Relaxed point defects in K2NiTaSe4 (C2/c)

Each is one defect in a periodic cell, named by the atoms that it adds and removes. Nearby atoms may have rearranged, and its site needn't be the most stable one. Unless it was free, the lattice is the bulk crystal's, which may come from another functional.

One Ta vacancy (K16Ni8Se32Ta7, net moment 7 μB), relaxed in r2SCAN+rVV10:
63
Lattice="0 11.3831 0 -13.2848 0 -0.0335 -19.9343 0 11.9073" pbc="T T T"
K -4.735 3.582 1.22
K -11.533 0.596 1.264
Se -14.622 3.876 1.331
K -12.076 6.189 1.33
K -5.099 9.342 1.276
Se -2.421 6.016 1.44
Se -7.063 0.718 1.484
Se -9.529 9.239 1.478
Se -2.963 0.757 1.621
Se -13.523 9.146 1.7
Se -9.838 3.56 1.758
Se -6.767 6.385 1.773
Ta -8.305 2.145 2.968
Ni -14.947 2.229 2.952
Ni -8.305 4.971 2.968
Ni -14.947 7.662 2.952
Ta -8.305 7.803 2.968
Ta -14.947 10.632 2.952
Ni -8.305 10.673 2.968
Se -20.056 3.56 4.145
Se -9.842 6.385 4.164
Se -16.372 9.146 4.204
Se -13.646 0.757 4.315
Se -20.365 9.239 4.425
Se -9.546 0.718 4.452
Se -14.189 6.016 4.497
K -18.361 0.596 4.639
Se -15.272 3.876 4.572
K -17.818 6.189 4.574
K -11.875 3.582 4.717
K -11.511 9.342 4.661
K -21.513 2.241 7.181
K -21.66 7.754 7.167
K -14.959 10.677 7.206
Se -17.044 2.225 7.413
Se -23.664 4.951 7.426
Se -19.504 5.056 7.424
Se -12.845 7.795 7.425
K -14.908 5.03 7.612
Se -13.128 2.094 7.711
Se -16.767 7.907 7.696
Se -23.43 10.656 7.668
Se -19.741 10.742 7.674
Ni -24.914 0.687 8.905
Ta -18.272 0.794 8.922
Ta -24.914 3.512 8.905
Ni -18.272 3.633 8.922
Ni -24.914 6.378 8.905
Ta -18.272 6.491 8.922
Ta -24.914 9.228 8.905
Ni -18.272 9.318 8.922
Se -23.416 2.094 10.133
Se -19.776 7.907 10.148
Se -30.088 10.742 10.137
Se -26.399 10.656 10.143
K -21.636 5.03 10.232
Se -19.5 2.225 10.431
Se -26.164 4.951 10.384
Se -30.325 5.056 10.387
Se -23.699 7.795 10.419
K -28.316 2.241 10.629
K -28.169 7.754 10.644
K -21.585 10.677 10.638
